Relaxed point defects in Ni7B3 (P63mc)

Each is one defect in a periodic cell, named by the atoms that it adds and removes. Nearby atoms may have rearranged, and its site needn't be the most stable one. Unless it was free, the lattice is the bulk crystal's, which may come from another functional.

One interstitial P atom (B36Ni84P), relaxed in r2SCAN with the lattice free:
121
Lattice="0.0077 -0.0044 -8.6812 -0.0174 -12.0398 -0.006 -10.4008 6.0049 0.0121" pbc="T T T"
Ni -2.217 -9.355 -8.646
Ni -0.052 -8.091 -8.644
Ni -6.916 -7.97 -8.638
Ni -0.009 -5.552 -8.64
Ni -6.903 -5.463 -8.64
Ni -8.205 -3.267 -8.65
Ni -1.183 -3.334 -8.645
Ni -5.677 -3.225 -8.644
Ni -3.313 -2.104 -8.615
Ni -3.524 0.504 -8.644
Ni -4.752 2.714 -8.65
Ni -9.076 2.763 -8.627
Ni -0.008 -10.585 -7.834
Ni -9.113 -6.776 -7.83
Ni -4.735 -6.761 -7.828
Ni -2.185 -6.785 -7.836
Ni -3.409 -4.565 -7.833
Ni -1.23 -0.791 -7.833
Ni -8.244 -0.811 -7.703
Ni -6.898 1.52 -7.703
B -3.472 -8.313 -7.494
B -8.434 -4.897 -7.488
B -5.377 -4.863 -7.493
Ni -5.678 -0.739 -7.55
B -8.877 1.108 -7.524
B -1.956 1.063 -7.493
B -1.464 -4.916 -7.431
B -6.966 -2.334 -7.4
B -4.941 1.174 -7.4
B -10.354 3.705 -7.419
Ni -3.425 -10.05 -6.497
Ni -1.271 -8.799 -6.492
Ni -5.597 -8.74 -6.482
Ni -6.913 -6.56 -6.486
Ni -0.073 -6.567 -6.485
Ni -6.906 -4.07 -6.491
Ni -9.127 -2.843 -6.476
Ni -4.683 -2.818 -6.485
Ni -2.122 -2.792 -6.473
Ni -3.38 -0.561 -6.485
Ni -10.343 1.955 -6.475
Ni -8.229 3.326 -6.473
Ni -3.447 -7.513 -5.677
Ni -9.113 -5.319 -5.671
Ni -4.707 -5.303 -5.676
Ni -8.216 0.726 -5.667
Ni -1.24 0.702 -5.676
Ni -2.151 -5.311 -5.621
Ni -6.927 -1.587 -5.56
Ni -5.568 0.767 -5.56
Ni -10.356 4.498 -5.609
B -8.919 -1.159 -5.481
B -6.935 2.278 -5.481
B -4.946 -1.162 -5.406
B -0.013 -9.811 -5.288
B -1.516 -7.215 -5.293
B -8.407 -7.14 -5.287
B -5.406 -7.144 -5.282
B -3.415 -3.78 -5.286
B -1.912 -1.178 -5.286
Ni -6.91 -8.036 -4.363
Ni -10.392 -2.058 -4.357
Ni -3.451 -2.025 -4.359
Ni -2.161 -9.331 -4.317
Ni -4.676 -9.226 -4.314
Ni -6.897 -5.524 -4.311
Ni -8.245 -3.398 -4.308
Ni -5.604 -3.352 -4.333
Ni -1.228 -3.308 -4.311
Ni -10.337 0.484 -4.288
Ni -3.378 0.504 -4.333
Ni -9.066 2.684 -4.288
Ni -8.347 -0.946 -3.595
Ni -6.833 1.676 -3.595
Ni -4.716 -6.769 -3.458
Ni -2.143 -6.793 -3.472
Ni -10.393 -4.592 -3.452
Ni -3.425 -4.573 -3.474
Ni -5.609 -0.778 -3.51
Ni -1.231 -0.772 -3.474
Ni -9.068 5.232 -3.46
B -6.925 -2.351 -3.291
B -4.906 1.147 -3.291
B -3.407 -8.309 -3.098
B -8.404 -4.955 -3.092
B -5.406 -4.904 -3.098
B -1.447 -4.91 -3.146
B -8.77 1.047 -3.107
B -1.935 1.108 -3.098
B -10.351 3.688 -3.134
B -7.182 0.13 -2.541
Ni -6.927 -4 -2.167
Ni -4.672 -2.838 -2.175
Ni -3.357 -0.561 -2.175
Ni -10.315 1.938 -2.158
Ni -3.479 1.973 -2.167
Ni -1.304 -8.803 -2.135
Ni -5.653 -8.722 -2.137
Ni -6.926 -6.53 -2.129
Ni -9.17 -2.804 -2.131
Ni -2.123 -2.791 -2.146
Ni -10.372 -0.591 -2.113
Ni -8.153 3.252 -2.113
Ni -7.048 -1.515 -1.433
Ni -5.691 0.836 -1.433
Ni -3.464 -7.534 -1.284
Ni -9.104 -5.294 -1.278
Ni -4.729 -5.272 -1.276
Ni -2.129 -5.307 -1.332
Ni -1.278 0.706 -1.276
Ni -10.348 4.477 -1.32
Ni -8.26 0.752 -1.069
B -0.025 -9.804 -0.972
B -8.43 -7.169 -0.97
B -1.502 -7.18 -0.976
B -5.419 -7.137 -0.966
B -3.383 -3.798 -0.979
B -1.881 -1.197 -0.979
P -4.969 -1.148 -0.858
B -8.955 -1.23 -0.844
B -6.891 2.345 -0.844
